Relaxed surfaces of ReTi2Mo2ScCu12Te8Se12S4Cs6 (C2)

Miller indices refer to the conventional cell with roughly a = 11.5 Å, b = 34.4 Å, c = 8.3 Å, beta = 110.3°. A slab's termination, or an adsorbate's site, needn't be the most stable one. Unless it was free, the lattice is the bulk crystal's, which may come from another functional.

A (001) slab (12 Cs, 24 Cu, 4 Mo, 2 Re, 8 S, 2 Sc, 24 Se, 16 Te and 4 Ti atoms), relaxed in r2SCAN with the first 30 atoms held:
96
Lattice="11.4583 0 0 5.7292 17.2049 0 0 0 31.8757" pbc="T T F"
S 7.046 15.783 13.302
Se 9.937 1.334 13.394
S 4.297 1.439 13.367
Se 7.13 4.251 13.377
Se 12.879 10.146 13.403
Se 12.925 15.876 13.414
Se 9.9 7.074 13.483
Te 4.333 7.207 13.51
Te 10.023 12.982 13.544
Se 15.643 12.955 13.476
Te 1.434 4.254 13.636
Te 7.119 10.04 13.606
Cs 1.382 0.929 15.938
Cs 7.112 1.661 15.938
Cs 7.112 6.775 15.938
Cs 12.841 7.533 15.938
Cs 12.841 12.72 15.938
Cs 7.112 13.455 15.938
Te 12.789 4.254 18.24
Te 7.105 10.04 18.27
Te 15.659 12.982 18.331
Se 4.324 7.074 18.393
Te 9.891 7.207 18.366
Se 10.038 12.955 18.4
Se 4.286 1.334 18.482
S 9.926 1.439 18.509
Se 7.093 4.251 18.498
Se 12.802 10.146 18.473
Se 12.757 15.876 18.462
S 7.177 15.783 18.574
Cs 4.57 7.53 8.585
Cs 10.287 13.451 8.616
Cs 10.448 1.634 8.66
Te 4.234 4.224 10.509
Te 10.005 10.018 10.534
Te 7.068 12.96 10.545
Te 12.769 7.181 10.574
Se 7.194 1.325 10.715
Se 9.977 4.286 10.728
Se 7.239 7.083 10.658
Se 4.231 10.163 10.712
Se 12.96 12.953 10.665
Se 15.659 15.85 10.737
S 1.343 1.474 10.849
S 10.081 15.783 10.846
Cu 8.57 2.779 12.048
Cu 5.718 5.691 11.979
Cu 14.279 8.654 12.037
Cu 11.45 11.54 11.999
Cu 8.541 14.408 12.049
Sc 2.84 0.007 12.056
Cu 5.707 0.027 12.111
Cu 11.418 0.005 12.055
Cu 2.854 2.806 12.111
Mo 2.825 5.718 12.055
Ti 8.562 5.67 12.063
Cu 11.405 5.687 12.145
Cu 8.564 8.565 12.085
Cu 5.671 11.533 12.127
Mo 8.554 11.494 12.054
Ti 14.296 11.543 12.064
Cu 14.29 14.421 12.085
Re 14.291 17.201 12.065
Cu 2.799 0.019 19.85
Re 5.665 0 19.818
Cu 8.52 0.024 19.778
Sc 11.387 0 19.762
Cu 5.665 2.772 19.823
Cu 11.368 2.811 19.804
Cu 2.811 5.701 19.755
Ti 5.661 5.666 19.802
Mo 11.394 5.719 19.821
Cu 5.653 8.564 19.804
Cu 11.396 8.664 19.83
Mo 5.661 11.488 19.821
Ti 11.394 11.549 19.801
Cu 8.54 11.551 19.784
Cu 5.662 14.416 19.832
Cu 11.38 14.43 19.803
Cu 8.506 5.684 19.88
Cu 14.237 11.526 19.858
S 15.62 15.791 21.047
S 1.383 1.442 21.072
Se 4.242 4.256 21.142
Se 7.031 1.328 21.16
Se 7.025 7.087 21.198
Se 9.997 10.156 21.171
Se 12.781 12.973 21.182
Se 10.023 15.883 21.161
Te 12.861 7.194 21.317
Te 4.209 10.034 21.348
Te 9.983 4.274 21.388
Te 7.076 12.966 21.361
Cs 10.365 0.981 23.297
Cs 10.202 12.806 23.413
Cs 4.473 6.808 23.475

A (100) slab (12 Cs, 24 Cu, 4 Mo, 2 Re, 8 S, 2 Sc, 24 Se, 16 Te and 4 Ti atoms), relaxed in r2SCAN:
96
Lattice="8.2721 0 0 0 34.4097 0 0 0 27.1442" pbc="T T F"
Cu 7.114 0.019 8.322
Cu 7.061 11.781 8.602
Cu 7.002 22.713 8.567
Te 5.519 4.407 8.782
Te 5.521 27.161 8.84
S 5.712 32.876 8.925
Se 5.52 10.198 9.151
Se 5.434 21.225 9.292
Se 5.387 15.956 9.499
S 7.992 1.544 9.616
Te 8.251 7.206 9.96
Se 8.015 24.214 9.953
Te 8.234 30.04 9.972
Cs 2.317 33.413 10.117
Se 8.046 13.142 10.151
Se 8.038 18.45 10.461
Sc 6.38 0.011 10.747
Cu 6.236 2.85 10.654
Cs 2.217 3.813 10.738
Mo 6.323 5.765 10.747
Cs 2.139 10.355 10.713
Cu 6.211 25.707 10.812
Mo 6.309 28.616 10.763
Cu 6.363 31.562 10.784
Cu 6.393 8.685 10.915
Cs 2.107 21.583 10.874
Cs 2.212 26.887 10.905
Ti 6.311 11.578 11.029
Ti 6.272 22.813 11.008
Cu 6.18 14.454 11.152
Re 6.256 17.205 11.215
Cu 6.365 19.965 11.211
Cs 2.157 15.597 11.521
Te 4.35 30.128 11.495
S 4.579 1.39 11.579
Te 4.383 7.23 11.608
Se 4.503 24.205 11.761
Se 4.513 12.881 11.912
Se 4.57 18.607 12.036
Te 7.16 4.198 12.628
S 7.013 32.983 12.573
Se 7.176 10.147 12.722
Te 7.111 27.136 12.733
Se 7.158 21.557 12.843
Se 6.98 15.808 12.957
Cu 5.284 34.397 13.32
Cu 5.166 28.659 13.418
Cu 5.255 5.698 13.453
Cu 5.357 11.454 13.727
Cu 5.268 22.902 13.692
Cu 5.239 17.192 13.824
Se 3.543 33.012 14.188
Se 3.365 4.352 14.301
Te 3.412 9.931 14.411
Se 3.347 27.352 14.422
Te 3.363 21.403 14.516
S 3.51 15.778 14.572
Se 5.953 1.402 15.108
Se 6.01 30.086 15.232
Se 6.02 7 15.384
Te 6.14 24.435 15.537
Te 6.173 12.923 15.649
S 5.944 18.595 15.565
Cs 0.094 32.802 15.623
Re 4.267 0 15.929
Cu 4.158 2.76 15.933
Cu 4.343 31.659 15.992
Ti 4.251 5.608 16.136
Ti 4.212 28.783 16.115
Cs 0.039 9.682 16.239
Cu 4.13 25.89 16.229
Cs 0.144 4.378 16.27
Cu 4.312 8.502 16.332
Mo 4.214 11.411 16.381
Cu 4.16 14.358 16.36
Sc 4.143 17.216 16.397
Cs 0.034 21.018 16.406
Mo 4.2 22.97 16.397
Cs 0.112 27.56 16.431
Cu 4.287 20.055 16.491
Se 2.485 1.246 16.683
Cs 8.206 16.208 17.027
Se 2.477 30.347 16.993
Se 2.508 7.009 17.191
Te 2.29 12.835 17.172
Te 2.272 24.411 17.184
S 2.531 18.749 17.528
Se 5.136 33.161 17.645
Se 5.089 4.02 17.852
Se 5.003 27.403 17.993
S 4.811 15.672 18.219
Te 5.002 9.956 18.304
Te 5.004 21.612 18.362
Cu 3.462 28.986 18.543
Cu 3.522 5.508 18.577
Cu 3.409 17.223 18.823

A (001) slab (12 Cs, 24 Cu, 4 Mo, 2 Re, 8 S, 2 Sc, 24 Se, 16 Te and 4 Ti atoms), relaxed in r2SCAN with the first 36 atoms held:
96
Lattice="11.4583 0 0 5.7292 17.2049 0 0 0 29.5735" pbc="T T F"
Cu 11.426 0.022 12.017
Cu 5.718 5.69 11.977
Cu 11.45 11.539 11.998
Sc 2.831 0.008 12.064
Cu 5.695 0.022 12.111
Cu 2.831 2.799 12.064
Cu 8.56 2.774 12.064
Mo 2.831 5.715 12.064
Ti 8.56 5.667 12.064
Cu 8.56 8.56 12.064
Cu 14.29 8.668 12.064
Cu 5.671 11.539 12.13
Mo 8.56 11.489 12.064
Ti 14.29 11.547 12.064
Cu 8.56 14.426 12.064
Cu 14.29 14.422 12.064
Re 14.29 17.201 12.064
Cu 11.403 5.69 12.15
S 7.046 15.783 13.302
Se 9.937 1.334 13.394
S 4.297 1.439 13.367
Se 7.13 4.251 13.377
Se 12.879 10.146 13.403
Se 12.925 15.876 13.414
Se 9.9 7.074 13.483
Te 4.333 7.207 13.51
Te 10.023 12.982 13.544
Se 15.643 12.955 13.476
Te 1.434 4.254 13.636
Te 7.119 10.04 13.606
Cs 1.382 0.929 15.938
Cs 7.112 1.661 15.938
Cs 7.112 6.775 15.938
Cs 12.841 7.533 15.938
Cs 12.841 12.72 15.938
Cs 7.112 13.455 15.938
Cs 9.848 6.923 8.459
Cs 15.563 13.014 8.55
Cs 4.495 7.484 8.645
Cs 4.191 1.114 8.692
Cs 10.284 1.55 8.742
Cs 10.227 13.334 8.679
Te 4.25 4.258 10.464
Te 10.019 10.027 10.49
Te 7.098 12.984 10.533
Se 7.208 1.33 10.63
Se 7.215 7.094 10.641
Te 12.793 7.21 10.56
Se 15.659 15.856 10.648
S 1.41 1.443 10.72
Se 9.988 4.287 10.716
Se 4.236 10.176 10.678
Se 12.921 12.963 10.666
S 10.061 15.79 10.792
Te 12.812 4.31 18.088
Te 7.084 10.038 18.157
Se 4.291 1.364 18.315
S 9.914 1.387 18.339
Se 4.268 7.071 18.278
Te 9.893 7.272 18.316
Se 9.992 12.913 18.263
Te 15.631 12.98 18.313
Se 12.714 15.848 18.25
Se 7.08 4.236 18.369
Se 12.815 10.097 18.406
S 7.149 15.73 18.529
Cu 11.348 2.812 19.549
Cu 11.372 14.409 19.643
Re 11.379 17.191 19.63
Cu 14.215 17.18 19.587
Cu 2.808 0.031 19.667
Sc 11.359 0.003 19.724
Cu 5.631 2.768 19.717
Cu 2.803 5.677 19.676
Ti 5.635 5.654 19.684
Mo 11.386 5.72 19.708
Cu 5.636 8.547 19.679
Cu 8.532 11.508 19.669
Ti 11.367 11.53 19.696
Cu 8.49 5.695 19.757
Cu 11.414 8.652 19.819
Mo 5.654 11.462 19.751
Cu 14.217 11.515 19.826
Cu 5.662 14.396 19.791
S 1.453 1.562 20.712
S 15.532 15.709 20.796
Se 7.011 1.277 20.995
Se 4.249 4.268 21.03
Se 6.988 7.07 21.049
Se 10.036 15.879 20.988
Se 9.986 10.149 21.058
Se 12.707 12.948 21.067
Te 9.969 4.208 21.187
Te 12.85 7.105 21.271
Te 4.233 9.998 21.269
Te 7.12 12.904 21.264

A (021) slab (12 Cs, 24 Cu, 4 Mo, 2 Re, 8 S, 2 Sc, 24 Se, 16 Te and 4 Ti atoms), relaxed in r2SCAN with the first 54 atoms held:
96
Lattice="11.4583 0 0 -2.8313 18.8689 0 0 0 32.7271" pbc="T T F"
Cs 7.112 11.762 12.543
Te 4.2 6.082 12.61
Se 10.038 6.029 12.661
Cs 1.382 12.43 12.844
Se 4.17 18.374 12.828
Te -1.397 18.484 12.907
Mo 5.663 4.113 13.347
Cu 8.552 4.185 13.307
Cu 2.773 4.131 13.427
Ti -0.067 4.166 13.37
Se 1.298 8.667 13.917
Se 9.982 2.339 14.016
S 7.177 8.537 13.981
Te 4.221 2.159 14.157
Cu -0.067 6.788 14.551
Cu 5.663 6.791 14.553
Cs 1.382 17.093 14.943
Se -1.443 11.087 15.029
S 4.197 11.172 15.096
Se 1.287 4.87 15.236
Te 7.125 4.866 15.309
Cs 7.112 17.784 15.255
Re -0.067 9.321 15.692
Sc 5.663 9.332 15.697
Cu 8.527 9.325 15.745
Cu 2.799 9.364 15.66
Te 7.06 13.849 16.007
S 4.148 7.52 16.239
Se 1.364 13.74 16.242
Se 10.027 7.558 16.379
Cu -0.067 11.854 16.833
Cu 5.663 11.877 16.843
Se -1.406 16.358 17.305
Te 4.161 16.49 17.335
Cs 9.943 3.644 17.384
Se 1.31 9.995 17.454
S 7.129 10.101 17.473
Cs 4.214 4.314 17.686
Ti -0.067 14.492 18.021
Mo 5.663 14.536 18.04
Cu 8.549 14.548 17.951
Cu 2.776 14.477 18.109
Te 4.207 0.243 18.411
Se 9.904 0.257 18.639
Se -1.497 12.662 18.637
Te 4.265 12.558 18.874
Cu -0.067 17.13 19.208
Cu 5.663 17.228 19.253
Cs 4.214 8.581 19.607
Se 7.14 2.848 19.726
Te 1.303 2.901 19.674
Cs 9.943 9.249 19.908
Se 1.273 15.192 19.892
Te 7.164 15.303 19.971
Cs 1.648 1.732 8.489
Te -1.512 16.884 8.989
Se 4.326 16.948 9.111
Cu 2.865 15.389 9.865
Te 9.864 0.744 10.203
Se 4.353 0.667 10.254
Cs 1.229 6.91 10.736
Cu -0.015 17.735 10.873
Ti 2.867 17.699 10.944
Cs 7.32 7.157 11.016
Mo 8.558 17.67 10.973
Cu 5.68 17.615 11.053
Te 7.113 3.38 11.342
Se 1.325 3.462 11.537
Se 1.371 15.771 11.538
Te 7.174 15.707 11.819
Cu -0.112 1.519 12.144
Cu 5.663 1.432 12.169
Mo 2.779 0.942 20.425
Cu 5.658 0.985 20.384
Cu -0.132 0.975 20.502
Ti 8.489 0.984 20.45
Se 9.89 5.471 20.785
S 4.262 5.358 20.978
Se 4.264 18.022 21.077
Te -1.508 17.871 21.232
Cu 2.787 3.615 21.608
Cu 8.532 3.64 21.558
Se 7.271 8.012 21.906
S 1.208 8.072 21.877
Cs -1.226 14.102 22.039
Se 9.853 1.724 22.269
Te 4.234 1.658 22.389
Cu 5.716 6.33 22.528
Cu -0.107 6.109 22.57
Re 8.545 6.211 22.573
Sc 2.786 6.239 22.672
S 1.312 4.431 23.185
Cu 2.791 8.734 23.203
Se 7.128 4.511 23.292
S 4.416 7.585 24.03
Se 9.9 6.782 24.309

A (010) slab (6 Cs, 12 Cu, 2 Mo, 1 Re, 4 S, 1 Sc, 12 Se, 8 Te and 2 Ti atoms), relaxed in r2SCAN with the first 25 atoms held:
48
Lattice="8.2721 0 0 -4.014 10.7322 0 0 0 33.6099" pbc="T T F"
Se 0.86 1.751 12.49
Se 3.398 8.981 12.49
Te 5.437 3.454 12.623
Te -1.179 7.279 12.623
Cs 2.129 5.366 12.949
Cu 0 0 13.975
Cu -2.007 5.366 14.084
Te 6.323 0.81 15.456
Te -2.065 9.922 15.456
Se -0.259 4.514 15.562
Se 4.517 6.218 15.562
Mo 0 0 16.905
Cu 7.198 2.684 16.954
Ti -2.007 5.366 16.963
Cu -2.94 8.049 16.954
Cs 2.129 5.366 18.135
Te 0.874 1.888 18.397
Se 5.417 3.604 18.37
Se -1.159 7.128 18.37
Te 3.384 8.844 18.397
Cs 4.136 0 18.87
Cu 0 0 19.842
Cu -2.007 5.366 19.838
S 6.582 0.985 21.199
S -2.324 9.748 21.199
Cu 0 0 8.526
Se 6.534 0.955 9.632
Te -0.09 4.627 9.646
Te 4.348 6.105 9.646
Se -2.276 9.777 9.632
Ti 0 0 11.09
Cu -0.894 2.722 11.109
Mo -2.007 5.366 11.112
Cu 5.152 8.01 11.109
Cs 4.136 0 12.051
Se -0.276 4.533 21.286
Se 4.534 6.2 21.286
Sc 0 0 22.602
Cu 7.224 2.701 22.638
Re -2.007 5.366 22.635
Cu -2.966 8.031 22.638
Cs 4.136 0 23.549
Se 5.469 3.649 23.956
Se -1.211 7.083 23.956
Cs 2.129 5.366 24.068
S 0.644 1.863 24.175
S 3.614 8.869 24.175
Cu 0 0 25.125
